Relaxed surfaces of WPt3 (I4/mmm)

Miller indices refer to the conventional cell with roughly a = 3.9 Å, c = 8.0 Å. A slab's termination, or an adsorbate's site, needn't be the most stable one. Unless it was free, the lattice is the bulk crystal's, which may come from another functional.

A (112) slab (21 Pt and 7 W atoms), relaxed in r2SCAN:
28
Lattice="4.8673 0 0 0 5.5012 0 0 0 28.3557" pbc="T T F"
Pt 2.535 1.379 7.347
Pt 0.03 2.751 7.335
Pt 2.535 4.123 7.347
W 0.075 0 7.537
W 3.381 2.751 9.492
Pt 3.347 0 9.647
Pt 0.927 1.381 9.662
Pt 0.927 4.12 9.662
W 1.763 0 11.918
Pt 4.188 1.381 11.905
Pt 1.752 2.751 11.932
Pt 4.188 4.12 11.905
Pt 0.204 0 14.178
Pt 2.638 1.375 14.178
W 0.204 2.751 14.178
Pt 2.638 4.127 14.178
W 3.513 0 16.438
Pt 3.523 2.751 16.424
Pt 1.087 1.381 16.45
Pt 1.087 4.12 16.45
Pt 1.928 0 18.708
Pt 4.348 1.381 18.694
Pt 4.348 4.12 18.694
W 1.894 2.751 18.863
W 0.333 0 20.819
Pt 2.741 1.379 21.009
Pt 0.378 2.751 21.021
Pt 2.741 4.123 21.009

A (001) slab (24 Pt and 8 W atoms), relaxed in r2SCAN:
32
Lattice="5.5012 0 0 0 5.5012 0 0 0 30.8024" pbc="T T F"
Pt 1.375 1.375 7.684
Pt 1.375 4.126 7.684
Pt 4.978 0 9.019
Pt 3.273 2.751 9.019
W 2.572 0 9.474
W 0.179 2.751 9.474
Pt 1.375 1.375 11.383
Pt 4.126 1.375 11.369
Pt 1.375 4.126 11.383
Pt 4.126 4.126 11.369
Pt 2.723 0 13.398
W 5.468 0 13.395
Pt 0.028 2.751 13.398
W 2.783 2.751 13.395
Pt 1.375 1.375 15.408
Pt 4.126 1.375 15.394
Pt 1.375 4.126 15.408
Pt 4.126 4.126 15.394
W 2.718 0 17.407
Pt 5.474 0 17.405
W 0.033 2.751 17.407
Pt 2.778 2.751 17.405
Pt 1.375 1.375 19.434
Pt 4.126 1.375 19.419
Pt 1.375 4.126 19.434
Pt 4.126 4.126 19.419
W 5.322 0 21.328
W 2.929 2.751 21.328
Pt 2.228 0 21.783
Pt 0.523 2.751 21.783
Pt 4.126 1.375 23.118
Pt 4.126 4.126 23.118

A (213) slab (48 Pt and 16 W atoms), relaxed in r2SCAN:
64
Lattice="4.8673 0 0 -1.7585 17.1164 0 0 0 26.4096" pbc="T T F"
Pt 1.534 16.638 7.437
Pt 0.94 0.758 7.817
Pt 2.738 9.262 7.877
W 3.363 1.94 8.291
W 0.075 10.609 8.314
Pt 0.914 3.417 8.467
Pt 2.539 11.936 8.485
Pt 3.298 4.74 8.776
Pt 0.03 13.261 8.809
Pt 0.924 6.019 9.149
Pt 2.551 14.611 9.187
W 0.062 15.914 9.383
W 3.306 7.319 9.512
Pt 0.836 8.64 9.79
Pt 4.266 0.111 9.995
Pt 1.804 1.488 10.351
Pt 3.298 10.016 10.4
Pt 4.233 2.789 10.686
Pt 0.886 11.327 10.697
W 1.83 4.156 10.878
W 3.372 12.714 10.929
Pt 4.253 5.429 11.399
Pt 0.907 13.988 11.375
Pt 1.827 6.799 11.686
Pt -1.546 15.29 11.789
Pt -0.621 8.08 12.118
Pt 0.878 16.625 12.1
W 0.214 0.841 12.5
W 1.774 9.424 12.508
Pt 2.632 2.185 12.863
Pt -0.648 10.721 12.904
Pt 0.189 3.488 13.223
Pt 1.773 12.068 13.187
Pt 2.61 4.835 13.505
Pt -0.669 13.371 13.546
W 0.189 6.133 13.902
W 1.748 14.715 13.91
Pt 2.584 7.476 14.291
Pt -0.674 16.048 14.31
Pt 3.509 0.267 14.621
Pt 0.135 8.758 14.724
Pt 1.056 1.569 15.035
Pt 2.576 10.128 15.011
W 3.458 2.842 15.481
W 0.133 11.4 15.532
Pt 1.077 4.23 15.712
Pt 2.596 12.768 15.723
Pt 3.532 5.541 16.01
Pt 0.159 14.069 16.058
Pt 2.564 15.445 16.414
Pt 1.127 6.916 16.619
W 3.524 8.237 16.898
W 0.142 16.759 17.027
Pt 4.279 0.945 17.223
Pt 1.038 9.538 17.261
Pt 1.932 2.295 17.6
Pt 3.532 10.816 17.634
Pt 4.291 3.621 17.925
Pt 1.049 12.139 17.943
W 1.887 4.948 18.096
W 3.467 13.617 18.118
Pt 4.092 6.294 18.533
Pt 1.023 14.798 18.593
Pt -1.33 16.035 18.972

A (114) slab (21 Pt and 7 W atoms), relaxed in r2SCAN:
28
Lattice="5.5012 0 0 2.7506 6.8109 0 0 0 26.092" pbc="T T F"
Pt 4.024 5.058 7.549
Pt 2.995 0.137 8.136
W 5.509 0.265 8.446
Pt 1.322 2.483 9.012
Pt 4.104 2.568 8.96
W 5.482 4.794 9.665
Pt 2.573 4.723 9.759
Pt 1.375 0.237 10.646
Pt 4.105 0.271 10.67
W 2.744 2.561 11.406
Pt 5.47 2.518 11.469
Pt 4.124 4.812 12.198
Pt 6.863 4.813 12.258
Pt 2.751 0.292 13.046
W 5.501 0.292 13.046
Pt 1.389 2.582 13.834
Pt 4.127 2.582 13.894
Pt 2.782 4.876 14.623
W 5.508 4.834 14.686
Pt 1.396 0.312 15.422
Pt 4.127 0.347 15.446
Pt 5.679 2.671 16.333
W 2.77 2.6 16.427
Pt 4.148 4.826 17.132
Pt 6.93 4.911 17.08
W 5.493 0.318 17.646
Pt 2.506 0.446 17.956
Pt 4.228 2.336 18.543
